Relaxed structures: I4/mmm In(101) on Pm-3m LaMg(110)

12 cells of In(101) on 5 of LaMg(110), with [010] along [1-1-2]; the film is strained by −0.8% and −2.1% in the plane and +2.6% along its normal. The learned potential PET-MAD placed the film on the substrate, for up to three pairs of terminations. DFT then relaxed up to 6 Å on each side of the interface, with the rest of the substrate held and the rest of the film rigid, and the same atoms of each slab alone.

The interface (In60La25Mg25), relaxed in r2SCAN+rVV10:
110
Lattice="-7.9269 5.6052 0 -3.9634 -11.2103 0 0 0 38.4" pbc="T T F"
Mg -5.946 -8.416 6.893
La -7.928 -5.614 6.886
La -3.965 -5.614 6.886
Mg -9.91 -2.811 6.893
Mg -5.946 -2.811 6.893
Mg -1.983 -2.811 6.893
La -7.928 -0.008 6.886
La -3.965 -0.008 6.886
Mg -5.946 2.794 6.893
La -7.928 5.597 6.886
La -3.965 -8.406 9.601
Mg -9.905 -5.603 9.569
Mg -5.942 -5.603 9.569
La -7.928 -2.801 9.601
La -3.965 -2.801 9.601
Mg -9.905 0.003 9.569
Mg -5.942 0.003 9.569
Mg -1.978 0.003 9.569
La -7.928 2.804 9.601
La -3.965 2.804 9.601
Mg -5.945 -8.408 12.384
La -7.927 -5.605 12.384
La -3.963 -5.605 12.384
Mg -9.909 -2.803 12.384
Mg -5.945 -2.803 12.384
Mg -1.982 -2.803 12.384
La -7.927 0 12.384
La -3.963 0 12.384
La 0 0 12.384
Mg -5.945 2.803 12.384
La -4.041 -8.41 15.069
Mg -9.979 -5.533 15.108
La -7.868 -2.792 15.061
La -7.92 2.8 15.098
Mg -5.861 -5.598 15.235
La -3.95 -2.805 15.223
La -3.993 2.824 15.202
Mg -2.016 -5.644 15.261
Mg -5.803 0.015 15.255
Mg -2.119 -0.004 15.271
Mg -9.939 -2.84 17.611
La -8.056 -5.696 17.773
La -4.059 -11.106 17.933
Mg -1.807 -2.931 17.917
La -7.777 -0.24 17.944
Mg -5.925 -8.37 17.997
Mg -6.151 2.801 18.004
Mg -5.965 -3.041 18.077
La -3.854 -5.661 18.242
La -3.977 -0.072 18.603
In -8.464 -3.261 20.101
In -7.911 -8.124 20.201
In -3.441 -8.301 20.254
In -3.807 -3.061 20.328
In -10.005 -5.998 20.541
In -6.432 -5.458 20.455
In -0.884 -1.811 20.474
In -9.332 0.574 20.602
In -6.344 -1.392 20.69
In -6.462 1.552 20.685
In -1.749 1.158 20.788
In -3.969 -5.77 21.949
In -3.816 -0.687 22.316
In -9.466 -3.684 22.995
In -8.523 2.436 23.167
In -7.346 -8.315 23.318
In -4.343 -8.387 23.372
In -1.03 -0.207 23.41
In -9.909 -6.648 23.504
In -6.688 -5.252 23.529
In -6.707 -2.166 23.49
In -9.278 -0.502 23.518
In -5.876 1.042 23.629
In -3.815 -3.37 23.757
In -5.168 -8.179 26.264
In -7.81 -6.31 26.264
In -4.838 -4.909 26.264
In -10.453 -4.442 26.264
In -1.865 -3.508 26.264
In -7.48 -3.041 26.264
In -4.507 -1.639 26.264
In -10.122 -1.172 26.264
In -1.535 -0.238 26.264
In -7.15 0.229 26.264
In -4.177 1.63 26.264
In -6.819 3.499 26.264
In -3.278 -8.321 28.958
In -5.92 -6.453 28.958
In -2.948 -5.051 28.958
In -8.563 -4.584 28.958
In -5.59 -3.183 28.958
In -2.618 -1.782 28.958
In -8.232 -1.315 28.958
In -5.26 0.087 28.958
In -2.287 1.488 28.958
In -7.902 1.955 28.958
In -4.93 3.356 28.958
In -7.572 5.225 28.958
In -4.355 -9.84 31.698
In -6.998 -7.971 31.698
In -4.025 -6.57 31.698
In -9.64 -6.103 31.698
In -6.667 -4.702 31.698
In -3.695 -3.301 31.698
In -9.31 -2.833 31.698
In -0.722 -1.899 31.698
In -6.337 -1.432 31.698
In -3.365 -0.031 31.698
In -8.979 0.436 31.698
In -6.007 1.838 31.698

The strained slab of I4/mmm In(101) alone (In60), relaxed in r2SCAN+rVV10:
60
Lattice="-7.9269 5.6052 0 -3.9634 -11.2103 0 0 0 24" pbc="T T F"
In -3.779 -8.942 6.575
In -6.421 -7.073 6.575
In -3.449 -5.672 6.575
In -9.064 -5.205 6.575
In -6.091 -3.804 6.575
In -3.119 -2.402 6.575
In -8.733 -1.935 6.575
In -5.761 -0.534 6.575
In -2.788 0.867 6.575
In -8.403 1.335 6.575
In -5.431 2.736 6.575
In -8.073 4.604 6.575
In -4.832 -10.373 9.327
In -7.474 -8.505 9.327
In -4.502 -7.104 9.327
In -10.117 -6.637 9.327
In -7.144 -5.235 9.327
In -4.171 -3.834 9.327
In -9.786 -3.367 9.327
In -1.199 -2.433 9.327
In -6.814 -1.966 9.327
In -3.841 -0.564 9.327
In -9.456 -0.097 9.327
In -6.483 1.304 9.327
In -5.592 -8.691 11.993
In -2.619 -7.29 11.993
In -8.234 -6.823 11.993
In -5.261 -5.421 11.993
In -10.876 -4.954 11.993
In -2.289 -4.02 11.993
In -7.904 -3.553 11.993
In -4.931 -2.152 11.993
In -1.959 -0.751 11.993
In -7.573 -0.283 11.993
In -4.601 1.118 11.993
In -7.243 2.986 11.993
In -3.702 -8.834 14.687
In -6.344 -6.965 14.687
In -3.372 -5.564 14.687
In -8.986 -5.097 14.687
In -6.014 -3.696 14.687
In -3.041 -2.294 14.687
In -8.656 -1.827 14.687
In -5.684 -0.426 14.687
In -2.711 0.975 14.687
In -8.326 1.442 14.687
In -5.353 2.844 14.687
In -7.996 4.712 14.687
In -4.779 -10.352 17.427
In -7.421 -8.484 17.427
In -4.449 -7.083 17.427
In -10.064 -6.615 17.427
In -7.091 -5.214 17.427
In -4.119 -3.813 17.427
In -9.733 -3.346 17.427
In -1.146 -2.412 17.427
In -6.761 -1.945 17.427
In -3.788 -0.543 17.427
In -9.403 -0.076 17.427
In -6.431 1.325 17.427
